Relaxed crystal structures

Ba4OTe3 (P4/nmm), relaxed in r2SCAN:
{"group": "P4/nmm", "origin": 2, "cell": {"a": 5.033, "c": 24.263}, "sites": [["Ba", "2a", 0.75, 0.25, 0], ["O", "2c", 0.25, 0.25, 0.0361], ["Ba", "2c", 0.25, 0.25, 0.1378], ["Te", "2c", 0.25, 0.25, 0.2841], ["Ba", "2c", 0.25, 0.25, 0.4281], ["Te", "2c", 0.25, 0.25, 0.5736], ["Ba", "2c", 0.25, 0.25, 0.7192], ["Te", "2c", 0.25, 0.25, 0.8725]]}

Ba5OTe4 (P4/nmm), relaxed in r2SCAN:
{"group": "P4/nmm", "origin": 2, "cell": {"a": 5.026, "c": 31.327}, "sites": [["Ba", "2a", 0.75, 0.25, 0], ["O", "2c", 0.25, 0.25, 0.028], ["Ba", "2c", 0.25, 0.25, 0.1068], ["Te", "2c", 0.25, 0.25, 0.2201], ["Ba", "2c", 0.25, 0.25, 0.3316], ["Te", "2c", 0.25, 0.25, 0.444], ["Ba", "2c", 0.25, 0.25, 0.5565], ["Te", "2c", 0.25, 0.25, 0.6694], ["Ba", "2c", 0.25, 0.25, 0.7823], ["Te", "2c", 0.25, 0.25, 0.9012]]}
